Relaxed point defects in Zn5I2O12 (R-3)

Each is one defect in a periodic cell, named by the atoms that it adds and removes. Nearby atoms may have rearranged, and its site needn't be the most stable one. Unless it was free, the lattice is the bulk crystal's, which may come from another functional.

O in place of one I atom (I7O49Zn20, charge +1), loosely relaxed in r2SCAN:
76
Lattice="-10.3403 0 0 -5.1701 -8.955 0 -5.1701 -2.985 9.069" pbc="T T T"
Zn -7.694 -4.442 0.005
Zn -2.657 -4.333 0.107
Zn -5.271 -0.1 0.088
O -13.723 -8.823 1.12
O -6.204 -7.454 1.11
O -11.177 -1.615 1.097
O -8.628 -8.833 1.176
O -8.59 -6.08 1.17
O -13.693 -6.036 1.197
O -11.174 -4.377 1.161
O -6.015 -4.358 1.187
O -8.764 -2.997 1.208
O -3.654 -2.945 1.179
O -6.044 -1.612 1.212
O -11.337 -7.496 1.252
I -12.976 -7.474 2.135
I -7.765 -7.468 2.1
I -10.406 -2.953 2.097
Zn -10.365 -5.965 2.247
Zn -5.193 -5.99 2.204
I -5.224 -2.982 2.165
Zn -7.833 -1.488 2.247
Zn -2.62 -1.457 2.217
O -11.925 -2.907 3.239
O -12.281 -8.83 3.307
O -7.051 -8.786 3.275
O -14.498 -7.426 3.277
O -6.966 -6.172 3.267
O -4.521 -4.317 3.328
O -9.593 -1.661 3.258
O -4.397 -1.72 3.338
O -9.237 -7.38 3.365
O -12.158 -6.254 3.396
O -9.737 -4.267 3.36
O -6.707 -2.914 3.365
Zn -10.381 -8.949 3.914
Zn -12.951 -4.479 3.91
Zn -7.809 -4.488 3.907
Zn -15.497 -8.947 4.424
Zn -7.78 -7.379 5.112
Zn -12.842 -7.413 5.205
Zn -10.333 -3.076 5.159
Zn -5.197 -3.001 5.214
O -16.342 -10.351 5.503
O -13.852 -8.992 5.548
O -16.269 -7.538 5.557
O -11.083 -10.179 5.7
O -10.92 -7.625 5.726
O -13.773 -5.752 5.747
O -8.587 -5.645 5.7
O -11.477 -4.609 5.692
O -6.259 -4.568 5.737
O -13.608 -3.172 5.677
O -8.741 -9.019 5.764
O -8.427 -3.079 5.752
Zn -17.936 -10.453 6.62
Zn -13.022 -10.293 6.738
Zn -15.535 -6.286 6.848
Zn -10.309 -5.95 6.874
I -12.963 -4.487 6.936
I -7.72 -4.43 6.947
I -10.261 -8.976 6.954
O -15.564 -9.204 7.64
O -12.082 -3.076 7.801
O -9.436 -10.362 7.852
O -11.877 -8.942 7.86
O -9.465 -7.579 7.897
O -6.991 -5.892 7.856
O -12.11 -5.835 7.887
O -14.53 -4.45 7.882
O -9.335 -4.418 7.88
O -6.933 -3.043 7.872
O -14.861 -10.278 8.048
O -14.47 -7.45 7.994
O -16.808 -9.168 8.057
Zn -10.334 -11.927 9.059

O in place of one I atom (I7O49Zn20, charge +3), loosely relaxed in r2SCAN:
76
Lattice="-10.3403 0 0 -5.1701 -8.955 0 -5.1701 -2.985 9.069" pbc="T T T"
Zn -7.607 -4.428 0.089
Zn -2.661 -4.314 0.105
Zn -5.324 -0.154 0.114
O -8.643 -8.808 1.142
O -6.186 -7.476 1.125
O -8.573 -6.053 1.099
O -11.145 -4.368 1.113
O -11.152 -1.607 1.092
O -13.726 -8.863 1.177
O -13.716 -6.07 1.2
O -5.97 -4.356 1.203
O -8.752 -3 1.188
O -3.635 -2.936 1.207
O -6.054 -1.626 1.231
O -11.34 -7.525 1.276
I -12.975 -7.488 2.143
I -7.783 -7.449 2.069
I -10.379 -2.948 2.084
Zn -10.371 -5.951 2.204
Zn -5.181 -6.002 2.206
I -5.212 -2.976 2.188
Zn -2.617 -1.446 2.162
Zn -7.815 -1.497 2.317
O -7.128 -8.801 3.242
O -6.955 -6.185 3.241
O -11.893 -2.888 3.239
O -9.249 -7.32 3.325
O -4.527 -4.324 3.331
O -9.598 -1.636 3.298
O -12.286 -8.774 3.43
O -14.46 -7.433 3.364
O -12.143 -6.202 3.353
O -9.713 -4.247 3.353
O -6.708 -2.911 3.384
O -4.398 -1.72 3.369
Zn -10.327 -8.912 3.886
Zn -7.786 -4.509 3.874
Zn -12.964 -4.425 3.87
Zn -15.687 -8.931 4.216
Zn -12.708 -7.29 5.036
Zn -10.313 -3.032 5.149
Zn -7.8 -7.359 5.154
Zn -5.229 -2.927 5.201
O -16.261 -7.563 5.525
O -16.297 -10.272 5.56
O -13.756 -5.714 5.625
O -8.788 -9.019 5.712
O -8.624 -5.591 5.666
O -11.461 -4.583 5.714
O -6.313 -4.515 5.689
O -13.63 -3.167 5.671
O -11.172 -10.156 5.779
O -10.916 -7.598 5.777
O -8.454 -2.984 5.895
O -13.738 -8.403 6.429
Zn -18.008 -10.503 6.558
Zn -15.585 -6.093 6.578
Zn -10.311 -5.95 6.897
I -12.976 -4.514 6.896
I -10.245 -8.978 6.963
I -7.754 -4.439 6.957
Zn -12.902 -10.4 7.08
O -14.21 -7.678 7.414
O -15.723 -9.471 7.534
O -9.422 -10.387 7.832
O -12.169 -5.922 7.832
O -6.972 -5.937 7.77
O -14.599 -4.584 7.784
O -12.169 -3.144 7.845
O -9.426 -7.59 7.895
O -9.335 -4.486 7.933
O -6.906 -3.119 7.942
O -14.929 -10.441 8.042
O -16.916 -9.388 8.027
O -11.812 -8.948 7.98
Zn -15.457 -3.012 9.061

O in place of one I atom (I7O49Zn20, charge -1, atomic moments summing to 3.5 μB), loosely relaxed in r2SCAN:
76
Lattice="-10.3403 0 0 -5.1701 -8.955 0 -5.1701 -2.985 9.069" pbc="T T T"
Zn -12.923 -4.445 0.049
Zn -5.253 -0.07 0.05
O -6.183 -7.479 1.123
O -11.105 -4.376 1.135
O -11.123 -1.634 1.117
O -13.734 -8.843 1.157
O -8.625 -8.839 1.167
O -11.355 -7.514 1.23
O -13.69 -6.068 1.211
O -8.558 -6.118 1.154
O -5.984 -4.36 1.173
O -8.729 -3.038 1.174
O -3.593 -2.998 1.174
O -5.976 -1.62 1.189
I -7.748 -7.5 2.109
I -10.331 -2.977 2.109
I -5.177 -2.997 2.14
I -12.966 -7.492 2.16
Zn -10.347 -5.991 2.209
Zn -5.176 -6.007 2.192
Zn -7.79 -1.499 2.22
Zn -2.566 -1.486 2.203
O -11.868 -2.952 3.249
O -12.26 -8.831 3.337
O -7.066 -8.818 3.262
O -14.461 -7.412 3.31
O -6.945 -6.198 3.278
O -9.673 -4.324 3.346
O -4.501 -4.328 3.323
O -6.67 -2.914 3.339
O -9.538 -1.738 3.291
O -4.362 -1.74 3.331
O -9.238 -7.389 3.368
O -12.116 -6.245 3.375
Zn -10.363 -8.972 3.908
Zn -12.937 -4.493 3.917
Zn -7.748 -4.492 3.896
Zn -15.503 -8.903 4.414
Zn -7.959 -7.383 5.143
Zn -10.316 -3.071 5.137
Zn -12.795 -7.366 5.21
Zn -5.17 -2.969 5.207
O -16.374 -10.36 5.474
O -16.405 -7.416 5.502
O -11.127 -10.177 5.701
O -13.906 -8.815 5.748
O -10.902 -7.613 5.748
O -13.77 -5.691 5.673
O -8.625 -5.59 5.7
O -11.465 -4.587 5.713
O -6.3 -4.509 5.693
O -13.608 -3.13 5.708
O -8.78 -9.06 5.754
O -8.456 -3.013 5.82
Zn -17.862 -10.407 6.743
Zn -13.119 -10.234 6.824
Zn -15.54 -6.216 6.831
Zn -10.325 -5.951 6.919
I -12.976 -4.472 6.919
I -7.732 -4.399 6.945
I -10.28 -9.001 6.951
O -14.294 -7.552 7.601
O -15.188 -10.364 7.798
O -6.987 -5.856 7.836
O -14.567 -4.488 7.849
O -9.488 -10.38 7.871
O -11.871 -8.953 7.891
O -17.003 -8.931 7.908
O -9.455 -7.606 7.887
O -12.145 -5.853 7.853
O -9.334 -4.425 7.904
O -12.144 -3.125 7.87
O -6.939 -3.036 7.893
O -15.659 -9.153 8.245
Zn -12.883 -7.456 9.056
Zn -15.5 -2.993 9.064

O in place of one I atom (I7O49Zn20, charge -3, atomic moments summing to 1.7 μB), loosely relaxed in r2SCAN:
76
Lattice="-10.3403 0 0 -5.1701 -8.955 0 -5.1701 -2.985 9.069" pbc="T T T"
Zn -12.902 -4.47 0.023
Zn -7.68 -4.449 0.005
Zn -5.311 -0.065 0.056
O -6.173 -7.479 1.115
O -8.562 -6.128 1.11
O -11.06 -4.38 1.054
O -3.602 -2.986 1.148
O -11.101 -1.619 1.095
O -13.712 -8.824 1.169
O -8.627 -8.845 1.156
O -13.676 -6.056 1.203
O -5.97 -4.351 1.166
O -8.702 -3.025 1.179
O -5.988 -1.615 1.205
O -11.333 -7.518 1.258
I -7.757 -7.49 2.092
I -10.326 -2.981 2.085
I -5.164 -2.992 2.134
I -12.944 -7.47 2.184
Zn -10.333 -5.979 2.168
Zn -5.165 -6.019 2.231
Zn -2.546 -1.466 2.207
Zn -7.804 -1.489 2.272
O -11.905 -3.002 3.129
O -7.08 -8.785 3.243
O -6.968 -6.139 3.189
O -12.23 -8.827 3.331
O -14.418 -7.386 3.325
O -9.681 -4.337 3.314
O -4.484 -4.326 3.309
O -6.653 -2.917 3.344
O -9.55 -1.761 3.271
O -4.352 -1.734 3.321
O -9.24 -7.361 3.352
O -12.08 -6.221 3.364
Zn -10.334 -8.949 3.916
Zn -12.914 -4.497 3.948
Zn -7.769 -4.486 3.915
Zn -15.56 -8.889 4.732
Zn -7.84 -7.363 5.154
Zn -10.334 -3.004 5.188
Zn -5.209 -2.963 5.214
Zn -12.857 -7.409 5.285
O -16.476 -10.42 5.419
O -16.4 -7.39 5.57
O -11.123 -10.164 5.685
O -8.838 -9.017 5.689
O -13.741 -5.699 5.675
O -8.637 -5.589 5.712
O -11.468 -4.578 5.698
O -6.334 -4.478 5.684
O -13.65 -3.173 5.68
O -13.857 -8.897 5.771
O -10.942 -7.587 5.774
O -8.462 -3.021 5.81
Zn -17.921 -10.417 6.596
I -10.291 -8.991 6.928
Zn -15.537 -6.353 6.855
Zn -10.315 -5.94 6.904
I -12.975 -4.484 6.919
I -7.74 -4.386 6.944
Zn -13.201 -10.221 6.964
O -15.766 -9.212 7.683
O -9.472 -10.378 7.823
O -14.256 -7.473 7.774
O -12.162 -3.113 7.846
O -11.838 -8.963 7.918
O -9.437 -7.612 7.871
O -12.087 -5.801 7.877
O -6.997 -5.822 7.863
O -14.56 -4.477 7.853
O -9.342 -4.408 7.906
O -6.947 -3.015 7.892
O -15.04 -10.388 8.015
O -17.081 -9.217 8.086
Zn -20.641 -11.936 9.06

O in place of one I atom (I7O49Zn20, charge -5), loosely relaxed in r2SCAN:
76
Lattice="-10.3403 0 0 -5.1701 -8.955 0 -5.1701 -2.985 9.069" pbc="T T T"
Zn -12.945 -4.569 0.019
Zn -5.277 -0.066 0.045
Zn -7.674 -4.396 0.067
O -11.065 -4.299 0.938
O -8.536 -6.19 0.989
O -11.433 -7.531 1.101
O -3.595 -3.014 1.143
O -13.783 -8.854 1.204
O -8.575 -8.904 1.157
O -6.176 -7.518 1.163
O -13.774 -6.093 1.199
O -5.972 -4.365 1.169
O -8.709 -2.941 1.165
O -11.097 -1.572 1.172
O -5.971 -1.63 1.181
Zn -10.372 -6.001 1.873
I -7.795 -7.487 2.09
I -10.327 -3.009 2.084
I -5.156 -2.995 2.123
I -12.957 -7.484 2.172
Zn -5.195 -6.042 2.302
Zn -7.814 -1.482 2.334
Zn -2.518 -1.466 2.317
O -9.671 -4.462 3.125
O -11.911 -3.062 3.12
O -12.166 -8.836 3.22
O -9.346 -7.348 3.197
O -12.022 -6.18 3.17
O -7.033 -6.111 3.181
O -7.152 -8.712 3.333
O -14.405 -7.384 3.343
O -4.479 -4.319 3.318
O -6.651 -2.929 3.327
O -4.351 -1.725 3.303
O -9.548 -1.888 3.352
Zn -12.868 -4.593 3.946
Zn -7.852 -4.462 3.936
Zn -10.349 -8.905 3.953
Zn -15.416 -8.822 4.832
Zn -7.622 -7.467 5.23
Zn -5.175 -2.986 5.198
O -16.613 -10.25 5.289
Zn -10.332 -2.75 5.317
O -13.679 -9.273 5.47
O -11.041 -10.174 5.642
O -16.178 -7.245 5.594
O -13.592 -5.655 5.598
O -8.852 -8.938 5.652
O -8.564 -5.725 5.707
O -6.308 -4.486 5.68
O -11.388 -4.428 5.691
O -8.468 -3.167 5.67
O -13.632 -3.116 5.68
O -11.058 -7.601 5.805
Zn -13.118 -7.56 5.988
Zn -17.858 -10.347 6.695
Zn -10.32 -5.925 6.755
I -10.298 -8.983 6.908
I -12.943 -4.425 6.882
I -7.733 -4.425 6.897
Zn -13.3 -10.233 7.052
Zn -15.531 -6.412 7.177
O -14.03 -7.404 7.703
O -15.158 -10.527 7.834
O -9.461 -10.366 7.799
O -14.562 -4.473 7.798
O -9.332 -4.428 7.845
O -6.992 -2.99 7.818
O -11.827 -9.029 7.921
O -9.473 -7.604 7.864
O -6.987 -5.788 7.909
O -12.009 -5.699 7.85
O -12.214 -3.065 7.872
O -15.683 -9.138 8.012
O -17.146 -9.028 7.975
Zn -20.644 -11.93 9.062

O in place of one I atom (I7O49Zn20, charge +2, atomic moments summing to 2.5 μB), loosely relaxed in r2SCAN:
76
Lattice="-10.3403 0 0 -5.1701 -8.955 0 -5.1701 -2.985 9.069" pbc="T T T"
Zn -10.282 -0.031 0.001
Zn -2.653 -4.347 0.113
Zn -5.312 -0.127 0.091
Zn -7.58 -4.414 0.158
O -8.632 -8.801 1.142
O -8.534 -6.042 1.138
O -11.131 -4.361 1.109
O -11.119 -1.61 1.112
O -13.722 -8.865 1.19
O -6.169 -7.49 1.153
O -13.705 -6.082 1.173
O -5.925 -4.361 1.213
O -8.733 -3.023 1.172
O -3.603 -2.957 1.218
O -6.008 -1.625 1.243
O -11.324 -7.536 1.263
I -12.95 -7.479 2.126
I -7.769 -7.464 2.083
I -10.345 -2.965 2.092
Zn -2.586 -1.46 2.141
Zn -10.356 -5.954 2.183
Zn -5.165 -6.002 2.216
I -5.178 -2.982 2.196
Zn -7.78 -1.497 2.308
O -7.149 -8.817 3.264
O -9.252 -7.331 3.329
O -12.132 -6.163 3.32
O -6.941 -6.215 3.303
O -9.689 -4.287 3.344
O -11.854 -2.886 3.268
O -9.548 -1.699 3.298
O -12.27 -8.753 3.437
O -14.427 -7.418 3.362
O -4.506 -4.329 3.351
O -6.683 -2.921 3.383
O -4.38 -1.73 3.388
Zn -10.323 -8.929 3.864
Zn -7.775 -4.511 3.876
Zn -12.95 -4.406 3.891
Zn -15.658 -8.956 4.003
Zn -12.679 -7.23 4.979
Zn -7.936 -7.378 5.123
Zn -10.304 -3.072 5.131
Zn -5.231 -2.916 5.207
O -16.309 -7.485 5.437
O -16.318 -10.263 5.488
O -8.836 -9.044 5.704
O -13.776 -5.737 5.68
O -8.64 -5.597 5.681
O -11.472 -4.604 5.716
O -6.334 -4.496 5.698
O -13.638 -3.177 5.681
O -11.224 -10.17 5.808
O -10.936 -7.605 5.783
O -8.472 -2.993 5.905
O -13.779 -8.386 6.417
Zn -18.044 -10.497 6.589
Zn -15.6 -5.969 6.595
Zn -10.346 -5.964 6.93
I -12.962 -4.501 6.924
I -10.293 -8.976 6.972
I -7.788 -4.445 6.966
Zn -12.924 -10.448 7.147
O -14.231 -7.676 7.373
O -15.744 -9.447 7.469
O -9.481 -10.383 7.843
O -6.982 -5.928 7.78
O -14.578 -4.541 7.82
O -12.15 -3.128 7.843
O -9.44 -7.603 7.889
O -12.181 -5.908 7.868
O -9.352 -4.497 7.95
O -14.933 -10.423 8.002
O -16.947 -9.348 7.982
O -11.869 -8.932 7.981
O -6.924 -3.143 7.963

O in place of one I atom (I7O49Zn20, charge -2, atomic moments summing to 2.6 μB), loosely relaxed in r2SCAN:
76
Lattice="-10.3403 0 0 -5.1701 -8.955 0 -5.1701 -2.985 9.069" pbc="T T T"
Zn -7.74 -4.473 0.023
Zn -10.314 -0.005 0.001
Zn -2.618 -4.458 0.073
Zn -5.271 -0.081 0.064
O -6.197 -7.488 1.105
O -8.582 -6.142 1.111
O -11.104 -4.365 1.068
O -8.744 -3.019 1.148
O -11.136 -1.625 1.127
O -8.624 -8.859 1.162
O -13.759 -8.841 1.172
O -11.368 -7.545 1.207
O -13.7 -6.073 1.211
O -5.988 -4.365 1.168
O -3.607 -2.99 1.181
O -5.998 -1.641 1.167
I -7.762 -7.498 2.092
I -10.347 -2.994 2.091
I -5.194 -2.993 2.138
I -12.959 -7.499 2.188
Zn -10.363 -6.004 2.151
Zn -5.18 -6.016 2.19
Zn -7.813 -1.499 2.215
Zn -2.58 -1.489 2.248
O -6.97 -6.17 3.222
O -11.896 -3.001 3.217
O -12.261 -8.869 3.293
O -7.065 -8.793 3.257
O -14.465 -7.392 3.304
O -12.064 -6.236 3.293
O -9.677 -4.357 3.281
O -4.512 -4.31 3.333
O -6.692 -2.919 3.326
O -9.565 -1.781 3.299
O -4.399 -1.714 3.323
O -9.24 -7.39 3.351
Zn -10.414 -8.922 3.942
Zn -12.926 -4.578 3.9
Zn -7.776 -4.494 3.901
Zn -15.484 -8.833 4.475
Zn -7.825 -7.393 5.129
Zn -10.314 -2.95 5.138
Zn -5.164 -2.982 5.198
O -16.436 -10.285 5.398
O -13.857 -9.057 5.615
O -16.335 -7.432 5.561
O -13.695 -5.604 5.595
O -11.098 -10.188 5.717
O -8.797 -9.013 5.741
O -8.61 -5.634 5.698
O -11.418 -4.49 5.71
O -6.308 -4.51 5.686
O -13.607 -3.059 5.715
O -10.974 -7.617 5.773
O -8.457 -3.059 5.782
Zn -12.957 -7.417 5.864
Zn -17.855 -10.36 6.707
Zn -13.098 -10.307 6.878
Zn -15.547 -6.318 6.93
Zn -10.325 -5.925 6.854
I -12.957 -4.413 6.892
I -7.736 -4.421 6.93
I -10.272 -8.985 6.953
O -14.107 -7.446 7.539
O -15.142 -10.404 7.83
O -12.11 -5.784 7.826
O -14.564 -4.47 7.808
O -9.464 -10.352 7.875
O -11.861 -8.968 7.898
O -9.459 -7.585 7.885
O -6.982 -5.847 7.86
O -9.326 -4.43 7.895
O -12.155 -3.076 7.875
O -6.947 -3.032 7.867
O -17.005 -9.027 7.99
O -15.634 -9.17 8.206

O in place of one I atom (I7O49Zn20, charge -4, atomic moments summing to 0.9 μB), loosely relaxed in r2SCAN:
76
Lattice="-10.3403 0 0 -5.1701 -8.955 0 -5.1701 -2.985 9.069" pbc="T T T"
Zn -5.277 -0.079 0.045
Zn -2.622 -4.484 0.057
Zn -7.702 -4.433 0.055
O -8.558 -6.165 1.045
O -11.086 -4.327 0.97
O -8.608 -8.883 1.141
O -11.416 -7.526 1.119
O -6.194 -7.505 1.142
O -11.118 -1.589 1.142
O -13.777 -8.846 1.17
O -13.738 -6.075 1.182
O -5.984 -4.371 1.175
O -8.727 -2.974 1.153
O -3.614 -2.989 1.152
O -5.996 -1.643 1.173
Zn -10.377 -6.004 2.003
I -7.795 -7.496 2.091
I -10.344 -3.004 2.073
I -5.18 -2.994 2.131
I -12.967 -7.488 2.164
Zn -5.198 -6.035 2.262
Zn -7.826 -1.487 2.29
Zn -2.551 -1.477 2.284
O -11.92 -3.052 3.13
O -12.194 -8.848 3.208
O -9.326 -7.371 3.248
O -12.045 -6.205 3.21
O -7.027 -6.141 3.209
O -9.688 -4.426 3.177
O -7.14 -8.75 3.299
O -14.437 -7.389 3.308
O -4.492 -4.319 3.318
O -6.67 -2.929 3.333
O -9.561 -1.857 3.315
O -4.379 -1.719 3.306
Zn -12.895 -4.597 3.937
Zn -7.841 -4.467 3.916
Zn -10.393 -8.91 3.967
Zn -15.409 -8.83 4.759
Zn -7.653 -7.419 5.163
Zn -5.171 -2.991 5.202
Zn -10.344 -2.836 5.199
O -16.534 -10.276 5.333
O -13.673 -9.241 5.453
O -16.215 -7.316 5.617
O -13.634 -5.657 5.617
O -11.021 -10.175 5.668
O -8.798 -8.946 5.706
O -8.58 -5.698 5.705
O -11.401 -4.474 5.687
O -6.3 -4.497 5.699
O -13.621 -3.112 5.683
O -8.466 -3.145 5.683
O -11.021 -7.608 5.802
Zn -13.092 -7.545 5.977
Zn -17.84 -10.352 6.667
Zn -10.323 -5.93 6.785
Zn -13.179 -10.286 6.926
I -10.262 -8.974 6.928
I -12.94 -4.426 6.88
I -7.744 -4.422 6.901
Zn -15.533 -6.329 7.082
O -14.1 -7.431 7.682
O -15.119 -10.427 7.845
O -9.429 -10.354 7.826
O -12.056 -5.744 7.844
O -14.553 -4.46 7.803
O -6.991 -2.988 7.82
O -16.991 -8.993 7.944
O -11.816 -9.007 7.914
O -9.453 -7.584 7.883
O -7 -5.79 7.907
O -9.346 -4.41 7.851
O -12.17 -3.07 7.859
O -15.625 -9.171 8.236
Zn -20.65 -11.919 9.065

Zn in place of one O atom (I8O47Zn21, charge +2), loosely relaxed in r2SCAN:
76
Lattice="-10.3403 0 0 -5.1701 -8.955 0 -5.1701 -2.985 9.069" pbc="T T T"
Zn -10.177 -8.882 0.004
Zn -7.639 -1.553 0.438
O -6.086 -7.522 1.15
O -8.678 -3.003 1.149
O -8.502 -8.824 1.189
O -11.154 -7.512 1.188
O -8.475 -6.076 1.16
O -13.61 -5.981 1.179
O -11.108 -4.273 1.152
O -6.013 -4.256 1.166
O -3.579 -2.951 1.181
O -11 -1.498 1.191
O -5.886 -1.475 1.209
I -12.876 -7.566 1.989
I -7.679 -7.449 2.114
Zn -10.307 -5.942 2.121
Zn -5.074 -5.947 2.104
I -10.268 -2.929 2.11
I -5.173 -2.937 2.136
Zn -2.555 -1.484 2.203
O -12.059 -6.285 3.237
O -7.079 -8.8 3.332
O -14.373 -7.375 3.302
O -9.14 -7.294 3.35
O -6.803 -6.212 3.261
O -9.612 -4.27 3.291
O -4.471 -4.286 3.303
O -11.792 -2.89 3.298
O -4.366 -1.708 3.349
Zn -12.88 -4.54 3.404
O -6.637 -2.944 3.423
O -9.534 -1.664 3.382
O -12.16 -8.791 3.476
Zn -10.238 -8.855 3.77
Zn -15.543 -8.824 3.838
Zn -7.729 -4.587 3.8
Zn -7.731 -1.482 4.235
Zn -12.955 -7.404 4.996
Zn -10.41 -2.983 5.13
Zn -5.162 -2.986 5.123
Zn -7.818 -7.487 5.172
O -8.602 -5.693 5.626
O -14.032 -9.071 5.676
O -8.951 -9.06 5.664
O -16.231 -7.651 5.672
O -13.836 -5.715 5.667
O -11.472 -4.557 5.699
O -6.279 -4.538 5.735
O -13.627 -3.057 5.719
O -8.462 -3.064 5.666
O -16.398 -10.254 5.779
O -11.285 -10.258 5.779
O -11.099 -7.588 5.773
I -13.006 -4.465 6.771
Zn -18.141 -10.419 6.927
I -15.555 -8.964 6.893
I -10.394 -8.934 6.907
Zn -15.579 -5.99 6.866
Zn -10.397 -5.97 6.881
I -7.815 -4.474 6.857
Zn -12.963 -10.411 7.12
O -14.714 -7.59 7.809
O -9.535 -7.583 7.834
O -7.054 -5.851 7.836
O -9.422 -4.416 7.78
O -14.763 -10.313 7.888
O -9.616 -10.349 7.863
O -17.129 -8.912 7.867
O -11.935 -8.922 7.942
O -12.252 -5.806 7.877
O -14.547 -4.441 7.881
O -7.073 -3.128 7.887
O -12.263 -3.192 7.996
Zn -5.392 -2.973 8.876
Zn -12.973 -7.548 9.016
Zn -7.77 -7.44 9.034

Zn in place of one O atom (I8O47Zn21, charge +4), loosely relaxed in r2SCAN:
76
Lattice="-10.3403 0 0 -5.1701 -8.955 0 -5.1701 -2.985 9.069" pbc="T T T"
Zn -7.75 -1.44 0.598
O -8.514 -8.823 1.13
O -13.822 -8.725 1.122
O -13.843 -6.02 1.124
O -3.626 -2.981 1.131
O -6.13 -7.493 1.212
O -8.498 -6.075 1.182
O -11.109 -4.307 1.187
O -6.122 -4.188 1.161
O -8.689 -3.027 1.189
O -11.003 -1.541 1.221
O -11.349 -7.66 1.326
O -5.915 -1.445 1.276
I -12.992 -7.341 2.019
Zn -5.337 -5.821 1.951
I -7.754 -7.474 2.142
I -5.188 -2.925 2.142
Zn -2.529 -1.531 2.051
Zn -10.323 -5.932 2.199
I -10.266 -2.959 2.157
O -12.144 -6.139 3.202
O -4.538 -4.37 3.226
O -7.153 -8.829 3.337
O -9.274 -7.347 3.294
O -6.88 -6.258 3.345
O -9.601 -4.295 3.34
O -11.777 -2.867 3.337
O -4.247 -1.802 3.331
O -6.626 -2.864 3.463
O -9.484 -1.703 3.452
O -13.864 -7.926 3.568
Zn -12.967 -4.391 3.743
Zn -7.699 -4.538 3.794
Zn -15.632 -8.975 3.857
Zn -9.87 -9.027 4.003
Zn -7.787 -1.567 4.541
Zn -10.396 -3.008 5.156
Zn -5.168 -2.964 5.198
Zn -7.637 -7.355 5.251
Zn -12.99 -7.44 5.389
O -11.138 -10.061 5.485
O -16.054 -7.685 5.63
O -8.81 -8.921 5.737
O -13.805 -5.702 5.701
O -8.563 -5.674 5.687
O -11.447 -4.583 5.684
O -6.256 -4.53 5.705
O -13.593 -3.101 5.659
O -16.326 -10.228 5.784
O -11.068 -7.521 5.751
O -8.464 -3.056 5.759
O -13.868 -9.183 5.917
I -12.94 -4.44 6.819
Zn -18.116 -10.408 6.899
I -10.355 -8.861 6.9
Zn -15.508 -5.946 6.903
Zn -10.335 -5.913 6.906
I -7.746 -4.438 6.881
I -15.52 -8.973 6.957
Zn -13.005 -10.404 7.597
O -9.644 -10.347 7.741
O -14.682 -7.576 7.841
O -6.956 -5.818 7.84
O -11.895 -8.869 7.94
O -17.132 -8.849 7.865
O -9.542 -7.542 7.89
O -12.195 -5.763 7.918
O -14.47 -4.408 7.904
O -9.321 -4.418 7.851
O -12.153 -3.123 7.901
O -6.893 -3.094 7.858
O -14.87 -10.316 8.062
Zn -10.403 -11.895 9.021
Zn -13.001 -7.469 9.049
Zn -7.723 -7.317 9.012
Zn -10.253 -3.04 9.057

Zn in place of one O atom (I8O47Zn21, charge -2), loosely relaxed in r2SCAN:
76
Lattice="-10.3403 0 0 -5.1701 -8.955 0 -5.1701 -2.985 9.069" pbc="T T T"
Zn -10.36 -8.825 0.006
Zn -7.69 -1.559 0.386
O -13.549 -5.918 1.174
O -11.122 -4.232 1.203
O -3.612 -2.989 1.166
O -8.728 -2.91 1.231
O -11.139 -1.543 1.165
O -5.399 -7.865 1.344
O -11.069 -7.358 1.327
O -8.513 -5.603 1.335
O -6.021 -4.352 1.261
O -5.943 -1.611 1.272
O -8.931 -8.969 1.389
I -7.703 -7.446 1.938
I -12.818 -7.491 2.011
Zn -5.013 -6.023 2.111
I -10.335 -2.856 2.144
I -5.165 -2.999 2.175
Zn -2.626 -1.482 2.176
Zn -10.309 -5.821 2.263
Zn -7.726 -4.581 2.987
Zn -15.556 -8.711 3.212
O -6.754 -6.267 3.237
Zn -10.14 -8.855 3.346
O -7.154 -8.808 3.278
O -9.098 -7.196 3.295
O -12.055 -6.227 3.295
O -4.443 -4.346 3.31
O -11.834 -2.816 3.324
O -9.555 -1.539 3.337
O -9.627 -4.112 3.387
O -4.388 -1.794 3.402
O -12.066 -8.815 3.482
O -14.264 -7.31 3.477
O -6.652 -2.999 3.452
Zn -12.857 -4.491 3.716
Zn -7.735 -1.465 4.222
Zn -12.997 -7.427 5.031
Zn -7.783 -7.427 4.981
Zn -10.384 -3.074 5.166
Zn -5.223 -2.982 5.168
O -11.47 -4.682 5.42
O -9.014 -8.965 5.548
O -13.688 -3.043 5.605
O -16.25 -7.681 5.672
O -13.872 -5.724 5.716
O -8.653 -5.725 5.698
O -8.465 -3.005 5.735
O -11.343 -10.272 5.785
O -14.001 -9.128 5.751
O -6.276 -4.533 5.828
O -16.412 -10.402 5.947
O -11.225 -7.559 5.877
I -12.985 -4.431 6.722
I -10.376 -8.934 6.82
I -7.856 -4.481 6.839
I -15.566 -8.969 6.855
Zn -15.599 -5.956 6.947
Zn -10.462 -5.979 6.957
Zn -18.054 -10.536 7.228
Zn -12.973 -10.435 7.156
O -9.584 -10.349 7.735
O -9.501 -4.375 7.744
O -14.743 -7.572 7.774
O -9.54 -7.616 7.826
O -17.114 -8.873 7.885
O -7.113 -5.848 7.874
O -14.63 -4.426 7.913
O -14.746 -10.217 7.998
O -11.842 -9.041 8.017
O -12.236 -5.955 8.006
O -7.128 -3.162 7.976
O -12.322 -2.867 8.654
Zn -5.291 -2.98 8.839
Zn -12.977 -7.561 8.873
Zn -7.774 -7.424 9.029
